Relaxed structures: C2/c SrSiO3(11-1) on Ibam Ba2ZnSb2(010)

2 cells of SrSiO3(11-1) on 3 of Ba2ZnSb2(010), with [1-10] along [001]; the film is strained by −1.1% and −2.0% in the plane and +1.3% along its normal. The learned potential PET-MAD placed the film on the substrate, for up to three pairs of terminations. DFT then relaxed up to 6 Å on each side of the interface, with the rest of the substrate held and the rest of the film rigid, and the same atoms of each slab alone.

The interface (48 Ba, 144 O, 48 Sb, 48 Si, 48 Sr and 24 Zn atoms), relaxed in r2SCAN+rVV10:
360
Lattice="6.9684 0 0 0 21.6142 0 0 0 64" pbc="T T F"
Ba 3.49 1.533 6.503
Ba 0.003 5.69 6.501
Ba 3.49 8.738 6.503
Ba 0.003 12.895 6.501
Ba 3.49 15.943 6.503
Ba 0.003 20.099 6.501
Sb 0.005 2.134 6.848
Sb 3.488 5.096 6.847
Sb 0.005 9.339 6.848
Sb 3.488 12.3 6.847
Sb 0.005 16.544 6.848
Sb 3.488 19.505 6.847
Zn 1.747 3.612 8.418
Zn 5.229 3.614 8.42
Zn 1.747 10.817 8.418
Zn 5.229 10.819 8.42
Zn 1.747 18.022 8.418
Zn 5.229 18.024 8.42
Sb 3.49 2.128 9.936
Sb 0.005 5.09 9.937
Sb 3.49 9.333 9.936
Sb 0.005 12.294 9.937
Sb 3.49 16.538 9.936
Sb 0.005 19.499 9.937
Ba 0.007 1.453 10.346
Ba 3.486 5.762 10.35
Ba 0.007 8.658 10.346
Ba 3.486 12.967 10.35
Ba 0.007 15.863 10.346
Ba 3.486 20.171 10.35
Ba 3.484 2.139 13.518
Ba 0 5.066 13.518
Ba 3.484 9.344 13.518
Ba 0 12.271 13.518
Ba 3.484 16.548 13.518
Ba 0 19.475 13.518
Sb 0 1.48 13.891
Sb 3.484 5.725 13.891
Sb 0 8.684 13.891
Sb 3.484 12.93 13.891
Sb 0 15.889 13.891
Sb 3.484 20.135 13.891
Zn 1.742 0 15.457
Zn 5.226 0 15.457
Zn 1.742 7.205 15.457
Zn 5.226 7.205 15.457
Zn 1.742 14.409 15.457
Zn 5.226 14.409 15.457
Sb 3.484 1.48 17.022
Sb 0 5.725 17.022
Sb 3.484 8.684 17.022
Sb 0 12.93 17.022
Sb 3.484 15.889 17.022
Sb 0 20.135 17.022
Ba 0 2.139 17.395
Ba 3.484 5.066 17.395
Ba 0 9.344 17.395
Ba 3.484 12.271 17.395
Ba 0 16.548 17.395
Ba 3.484 19.475 17.395
Ba 3.484 1.464 20.604
Ba 0 5.741 20.604
Ba 3.484 8.668 20.604
Ba 0 12.946 20.604
Ba 3.484 15.873 20.604
Ba 0 20.151 20.604
Sb 0 2.123 20.978
Sb 3.484 5.082 20.978
Sb 0 9.328 20.978
Sb 3.484 12.287 20.978
Sb 0 16.532 20.978
Sb 3.484 19.491 20.978
Zn 1.742 3.602 22.543
Zn 5.226 3.602 22.543
Zn 1.742 10.807 22.543
Zn 5.226 10.807 22.543
Zn 1.742 18.012 22.543
Zn 5.226 18.012 22.543
Sb 3.484 2.123 24.109
Sb 0 5.082 24.109
Sb 3.484 9.328 24.109
Sb 0 12.287 24.109
Sb 3.484 16.532 24.109
Sb 0 19.491 24.109
Ba 0 1.464 24.482
Ba 3.484 5.741 24.482
Ba 0 8.668 24.482
Ba 3.484 12.946 24.482
Ba 0 15.873 24.482
Ba 3.484 20.151 24.482
Ba 0.019 5.031 27.562
Ba 3.615 9.331 27.64
Ba 3.339 2.111 27.748
Ba 0.128 12.256 27.692
Ba 3.519 16.483 27.793
Ba 6.805 19.517 27.794
Sb 3.587 5.683 27.973
Sb 0.178 8.726 27.973
Sb 0.09 15.843 28.032
Sb 3.587 12.875 28.056
Sb 6.774 1.417 28.161
Sb 3.258 20.105 28.314
Zn 1.835 7.106 29.406
Zn 5.377 7.251 29.476
Zn 5.362 14.33 29.629
Zn 1.824 14.336 29.737
Zn 1.564 0.017 29.821
Zn 4.877 21.565 29.877
Sb 0.027 5.73 30.897
Sb 3.853 8.717 31.168
Sb 3.645 15.665 31.213
Sb 3.205 1.697 31.401
Ba 6.728 2.297 31.412
Ba 3.728 12.126 31.416
Sb 0.189 12.836 31.354
Ba 6.877 16.601 31.374
Ba 3.527 5.326 31.528
Ba 0.468 9.166 31.5
Sb 6.615 20.317 31.485
Ba 2.946 19.916 32.486
O 1.546 16.547 33.292
O 1.767 5.401 33.462
O 0.928 8.069 34.034
Si 0.884 6.479 34.242
O 6.224 6.161 34.473
Sr 2.616 14.651 34.462
Si 1.038 17.464 34.457
O 1.414 19.014 34.497
O 6.35 17.372 34.566
Sr 5.595 8.886 34.698
Sr 2.476 3.55 34.818
Sr 6.085 19.948 34.844
O 3.472 10.111 35.126
O 3.645 20.866 35.08
O 4.524 15.578 35.435
O 4.435 4.538 35.497
Si 5.239 5.883 35.754
O 1.467 6.19 35.822
O 1.663 16.798 35.842
Si 5.332 16.886 35.788
O 3.454 12.797 35.988
Si 3.902 0.331 36.209
O 3.49 1.864 36.191
O 4.543 7.265 36.183
Si 3.812 11.255 36.161
O 4.698 18.257 36.315
O 5.572 0.343 36.442
O 5.479 11.21 36.372
Sr 2.339 8.387 36.563
Sr 5.799 2.939 36.84
Sr 5.786 13.79 36.75
Sr 2.486 19.092 36.786
O 0.109 9.26 37.028
O 6.322 16.383 37.036
O 1.258 3.855 37.061
O 6.224 5.49 37.056
Si 0.92 5.431 37.167
O 1.224 14.619 37.193
Si 0.991 16.188 37.223
O 0.288 20.118 37.174
Si 6.449 10.615 37.591
O 3.205 10.771 37.656
O 3.272 21.41 37.667
Si 6.537 21.43 37.704
O 0.273 1.132 38.238
O 0.253 11.881 38.162
O 1.3 6.347 38.405
O 1.391 17.203 38.379
Sr 2.365 2.206 38.591
Sr 2.324 13.003 38.589
Sr 5.891 7.531 38.674
Sr 5.934 18.324 38.71
O 5.457 10.146 38.85
O 4.817 13.961 38.943
O 5.52 20.952 38.928
O 4.808 3.128 38.967
O 3.409 8.57 39.089
Si 3.805 10.111 39.071
Si 3.866 20.879 39.133
O 3.516 19.335 39.215
O 4.865 5.777 39.997
O 4.865 16.584 39.997
Si 4.485 4.242 40.061
Si 4.485 15.049 40.061
O 3.497 0.338 40.251
O 2.834 4.201 40.282
O 3.497 11.145 40.251
O 2.834 15.008 40.282
Sr 2.423 6.803 40.484
Sr 2.423 17.61 40.484
Sr 5.963 1.327 40.566
Sr 5.963 12.134 40.566
O 0.012 7.864 40.872
O 0.012 18.671 40.872
O 1.083 2.444 40.978
O 1.083 13.252 40.978
Si 1.835 3.724 41.529
O 5.109 3.676 41.501
Si 1.835 14.531 41.529
O 5.109 14.483 41.501
Si 0.386 8.903 42.01
O 0.031 10.444 41.962
Si 0.386 19.71 42.01
O 0.031 21.251 41.962
O 1.141 5.035 42.093
O 1.141 15.842 42.093
O 2.037 8.812 42.204
O 2.037 19.619 42.204
Sr 2.439 0.601 42.476
Sr 5.923 6.005 42.477
Sr 2.439 11.408 42.476
Sr 5.923 16.812 42.477
O 2.837 3.196 42.749
O 2.837 14.003 42.749
Si 4.488 3.108 42.941
O 3.735 6.976 42.862
Si 4.488 13.915 42.941
O 3.735 17.783 42.862
O 4.843 1.567 42.99
O 4.843 12.374 42.99
Si 3.041 8.288 43.424
Si 3.041 19.095 43.424
O 6.734 8.335 43.45
O 6.734 19.142 43.45
O 3.79 9.571 43.972
O 3.79 20.378 43.972
O 4.862 4.146 44.081
O 4.862 14.953 44.081
Sr 5.879 10.686 44.387
Sr 5.879 21.493 44.387
Sr 2.452 5.21 44.468
Sr 2.452 16.017 44.468
O 1.377 0.864 44.702
O 2.041 7.813 44.671
O 1.377 11.671 44.702
O 2.041 18.62 44.671
Si 0.389 7.769 44.891
Si 0.389 18.576 44.891
O 0.014 6.233 44.954
O 0.014 17.04 44.954
Si 1.036 1.929 45.834
O 1.416 3.463 45.77
Si 1.036 12.736 45.834
O 1.416 14.27 45.77
O 0.047 8.831 46.024
O 0.047 19.638 46.024
O 6.352 1.887 46.055
O 6.352 12.694 46.055
Sr 5.941 4.489 46.258
Sr 2.513 9.821 46.339
Sr 5.941 15.297 46.258
Sr 2.513 20.628 46.339
O 3.531 5.55 46.645
O 3.531 16.357 46.645
O 4.601 0.131 46.751
O 4.601 10.938 46.751
O 1.66 1.362 47.275
Si 5.353 1.41 47.302
O 1.66 12.169 47.275
Si 5.353 12.217 47.302
O 3.55 8.13 47.735
O 3.55 18.937 47.735
Si 3.905 6.59 47.783
Si 3.905 17.397 47.783
O 4.66 2.721 47.866
O 4.66 13.529 47.866
O 5.556 6.498 47.977
O 5.556 17.306 47.977
Sr 5.958 9.095 48.249
Sr 5.958 19.902 48.249
Sr 2.474 3.691 48.25
Sr 2.474 14.498 48.25
O 6.356 0.882 48.522
O 6.356 11.689 48.522
O 0.285 4.662 48.636
O 0.285 15.469 48.636
Si 1.038 0.794 48.715
Si 1.038 11.601 48.715
O 1.394 10.061 48.763
O 1.394 20.868 48.763
O 3.285 6.021 49.224
Si 6.56 5.974 49.197
O 3.285 16.828 49.224
Si 6.56 16.781 49.197
O 0.341 7.257 49.745
O 0.341 18.064 49.745
O 1.412 1.832 49.854
O 1.412 12.639 49.854
Sr 5.971 2.896 50.241
Sr 2.43 8.372 50.161
Sr 5.971 13.703 50.241
Sr 2.43 19.179 50.161
O 5.56 5.499 50.445
O 5.56 16.306 50.445
O 4.896 9.358 50.475
O 4.896 20.165 50.475
O 3.532 3.919 50.728
Si 3.908 5.455 50.664
O 3.532 14.726 50.728
Si 3.908 16.262 50.664
O 4.928 1.143 51.577
Si 4.563 10.411 51.63
O 4.928 11.95 51.577
Si 4.563 21.218 51.63
O 3.587 6.559 51.763
O 2.905 10.353 51.843
O 3.587 17.366 51.763
O 2.905 21.16 51.843
Sr 2.487 2.173 52.034
Sr 2.487 12.98 52.034
Sr 6.041 7.497 52.135
Sr 6.041 18.304 52.135
O 0.06 3.314 52.366
O 0.06 14.121 52.366
O 1.145 8.597 52.493
O 1.145 19.404 52.493
O 5.147 9.79 53.068
Si 1.892 9.87 53.068
O 5.147 20.597 53.068
Si 1.892 20.677 53.068
O 1.232 0.392 53.645
Si 0.451 4.278 53.559
O 0.161 5.858 53.625
O 1.232 11.199 53.645
Si 0.451 15.085 53.559
O 0.161 16.665 53.625
O 2.103 4.161 53.693
O 2.103 14.968 53.693
Sr 2.599 6.714 53.888
Sr 2.599 17.521 53.888
Sr 5.994 1.342 54.221
Sr 5.994 12.149 54.221
O 2.833 9.267 54.311
O 2.833 20.074 54.311
O 3.779 2.359 54.453
Si 4.507 9.292 54.537
O 3.779 13.166 54.453
Si 4.507 20.099 54.537
O 4.922 7.764 54.678
O 4.922 18.571 54.678
Si 3.103 3.721 54.962
O 6.818 3.653 54.957
Si 3.103 14.528 54.962
O 6.818 14.46 54.957
O 3.886 5.062 55.248
O 3.886 15.869 55.248
O 4.748 10.421 55.607
O 4.748 21.228 55.607
Sr 2.507 0.745 55.868
Sr 2.507 11.552 55.868
Sr 5.897 5.878 55.957
Sr 5.897 16.685 55.957
O 2.168 3.296 56.241
O 2.168 14.103 56.241
O 0.276 1.603 56.479
Si 0.503 3.182 56.48
O 0.276 12.41 56.479
Si 0.503 13.99 56.48
O 6.914 4.294 57.434
O 6.914 15.101 57.434

The strained slab of C2/c SrSiO3(11-1) alone (144 O, 48 Si and 48 Sr atoms), relaxed in r2SCAN+rVV10:
240
Lattice="6.9684 0 0 0 21.6142 0 0 0 38.4" pbc="T T F"
O 1.483 5.387 7.138
O 1.483 16.194 7.137
Si 0.931 6.5 8.097
O 1.159 8.079 8.103
Si 0.931 17.306 8.097
O 1.159 18.886 8.103
O 6.237 6.383 8.342
O 6.237 17.19 8.342
Sr 2.494 3.799 8.618
Sr 2.494 14.606 8.617
Sr 5.901 8.942 8.691
Sr 5.9 19.749 8.691
O 3.64 10.055 8.961
O 3.64 20.862 8.961
O 4.503 4.625 9.328
O 4.503 15.432 9.329
O 1.583 6.023 9.618
Si 5.295 5.966 9.616
O 1.583 16.83 9.618
Si 5.295 16.773 9.616
O 3.473 1.913 9.89
O 3.473 12.721 9.89
Si 3.886 0.382 10.026
Si 3.887 11.19 10.026
O 4.63 7.333 10.126
O 4.63 18.14 10.126
O 5.558 0.406 10.254
O 5.559 11.213 10.255
Sr 2.408 8.331 10.359
Sr 2.408 19.138 10.359
Sr 5.803 2.96 10.669
Sr 5.803 13.768 10.669
O 1.272 3.818 10.947
O 6.297 5.514 10.88
O 0.199 9.284 10.917
O 1.272 14.625 10.947
O 6.297 16.322 10.88
O 0.199 20.092 10.917
Si 0.98 5.398 11.014
Si 0.98 16.205 11.014
Si 6.507 10.616 11.494
O 3.251 10.694 11.499
Si 6.506 21.423 11.494
O 3.251 21.501 11.499
O 0.284 1.088 12.063
O 0.284 11.895 12.064
O 1.372 6.366 12.204
O 1.373 17.174 12.204
Sr 2.36 2.179 12.436
Sr 2.36 12.986 12.436
Sr 5.91 7.509 12.532
Sr 5.91 18.316 12.532
O 5.494 10.133 12.72
O 5.494 20.94 12.72
O 4.815 3.12 12.797
O 4.815 13.928 12.797
Si 3.836 10.072 12.936
Si 3.836 20.88 12.936
O 3.469 8.531 12.984
O 3.469 19.339 12.985
O 4.87 5.76 13.836
O 4.87 16.567 13.836
Si 4.49 4.225 13.899
Si 4.49 15.032 13.899
O 3.501 0.321 14.089
O 2.838 4.184 14.12
O 3.501 11.128 14.089
O 2.838 14.991 14.12
Sr 2.427 6.786 14.323
Sr 2.427 17.593 14.323
Sr 5.967 1.31 14.404
Sr 5.967 12.117 14.404
O 0.017 7.847 14.71
O 0.017 18.654 14.71
O 1.087 2.427 14.816
O 1.087 13.235 14.816
O 5.114 3.659 15.34
O 5.114 14.466 15.34
Si 1.839 3.707 15.367
Si 1.839 14.514 15.367
Si 0.391 8.886 15.849
O 0.035 10.427 15.8
Si 0.391 19.693 15.849
O 0.035 21.234 15.8
O 1.146 5.018 15.931
O 1.146 15.825 15.931
O 2.041 8.795 16.042
O 2.041 19.602 16.042
Sr 2.444 0.584 16.314
Sr 5.928 5.988 16.315
Sr 2.444 11.391 16.314
Sr 5.928 16.795 16.315
O 2.841 3.179 16.587
O 2.841 13.986 16.587
O 3.739 6.959 16.701
O 3.739 17.766 16.701
O 4.848 1.55 16.828
Si 4.492 3.091 16.78
O 4.848 12.357 16.828
Si 4.492 13.898 16.78
Si 3.046 8.271 17.262
O 6.739 8.318 17.289
Si 3.046 19.078 17.262
O 6.739 19.125 17.289
O 3.795 9.554 17.811
O 3.795 20.361 17.811
O 4.866 4.129 17.919
O 4.866 14.936 17.919
Sr 5.884 10.669 18.226
Sr 5.884 21.476 18.226
Sr 2.457 5.193 18.306
Sr 2.457 16 18.306
O 1.381 0.847 18.54
O 2.046 7.796 18.51
O 1.381 11.655 18.54
O 2.046 18.603 18.51
Si 0.394 7.752 18.73
Si 0.394 18.559 18.73
O 0.018 6.216 18.793
O 0.018 17.023 18.793
O 1.42 3.446 19.609
O 1.42 14.253 19.609
Si 1.04 1.911 19.673
Si 1.04 12.719 19.673
O 6.357 1.87 19.894
O 0.051 8.814 19.863
O 6.357 12.677 19.894
O 0.051 19.621 19.863
Sr 5.946 4.473 20.097
Sr 5.946 15.28 20.097
Sr 2.518 9.804 20.178
Sr 2.518 20.611 20.178
O 3.535 5.533 20.484
O 3.535 16.34 20.484
O 4.606 0.114 20.59
O 4.606 10.921 20.59
O 1.664 1.345 21.113
Si 5.358 1.393 21.141
O 1.664 12.152 21.113
Si 5.358 12.2 21.141
Si 3.91 6.572 21.622
O 3.554 8.113 21.574
Si 3.91 17.38 21.622
O 3.554 18.92 21.574
O 4.665 2.704 21.705
O 4.665 13.511 21.705
O 5.56 6.481 21.816
O 5.56 17.289 21.816
Sr 2.478 3.674 22.089
Sr 5.963 9.078 22.088
Sr 2.478 14.481 22.089
Sr 5.963 19.885 22.088
O 6.36 0.865 22.361
O 6.36 11.672 22.361
O 0.29 4.645 22.474
O 0.29 15.452 22.474
Si 1.043 0.777 22.553
O 1.398 10.044 22.602
Si 1.043 11.584 22.553
O 1.398 20.851 22.602
Si 6.564 5.957 23.036
Si 6.564 16.764 23.036
O 3.289 6.004 23.063
O 3.289 16.811 23.063
O 0.345 7.24 23.584
O 0.345 18.047 23.584
O 1.417 1.815 23.693
O 1.417 12.622 23.693
Sr 2.434 8.355 23.999
Sr 2.434 19.162 23.999
Sr 5.976 2.879 24.08
Sr 5.976 13.686 24.08
O 5.564 5.482 24.283
O 4.9 9.341 24.314
O 5.564 16.289 24.283
O 4.9 20.148 24.314
Si 3.912 5.438 24.503
Si 3.912 16.245 24.503
O 3.537 3.902 24.566
O 3.537 14.709 24.566
O 4.932 1.126 25.416
O 4.932 11.933 25.416
Si 4.567 10.394 25.468
Si 4.567 21.201 25.468
O 3.592 6.542 25.601
O 3.592 17.349 25.601
O 2.909 10.336 25.681
O 2.909 21.143 25.681
Sr 2.491 2.156 25.873
Sr 2.491 12.963 25.873
Sr 6.045 7.48 25.974
Sr 6.045 18.287 25.974
O 0.064 3.297 26.204
O 0.064 14.104 26.204
O 1.149 8.58 26.332
O 1.149 19.387 26.332
O 5.151 9.773 26.906
Si 1.896 9.853 26.907
O 5.151 20.58 26.906
Si 1.896 20.66 26.907
Si 0.456 4.261 27.398
Si 0.456 15.068 27.398
O 1.236 0.375 27.483
O 2.107 4.144 27.531
O 0.165 5.841 27.464
O 1.236 11.182 27.483
O 2.107 14.951 27.531
O 0.165 16.648 27.464
Sr 2.604 6.697 27.726
Sr 2.604 17.504 27.726
Sr 5.998 1.325 28.06
O 2.838 9.25 28.149
Sr 5.998 12.132 28.06
O 2.838 20.057 28.149
O 3.783 2.342 28.292
O 3.783 13.149 28.292
Si 4.512 9.275 28.375
Si 4.512 20.082 28.375
O 4.927 7.747 28.517
O 4.927 18.554 28.517
O 6.822 3.636 28.795
Si 3.107 3.704 28.801
O 6.822 14.443 28.795
Si 3.107 14.511 28.801
O 3.89 5.045 29.086
O 3.89 15.852 29.086
O 4.753 10.404 29.446
O 4.753 21.211 29.446
Sr 2.512 0.728 29.707
Sr 2.512 11.535 29.707
Sr 5.901 5.861 29.795
Sr 5.901 16.668 29.795
O 2.172 3.279 30.08
O 2.172 14.086 30.08
O 0.28 1.586 30.317
Si 0.507 3.166 30.319
O 0.28 12.393 30.317
Si 0.507 13.973 30.319
O 6.919 4.277 31.273
O 6.919 15.084 31.273
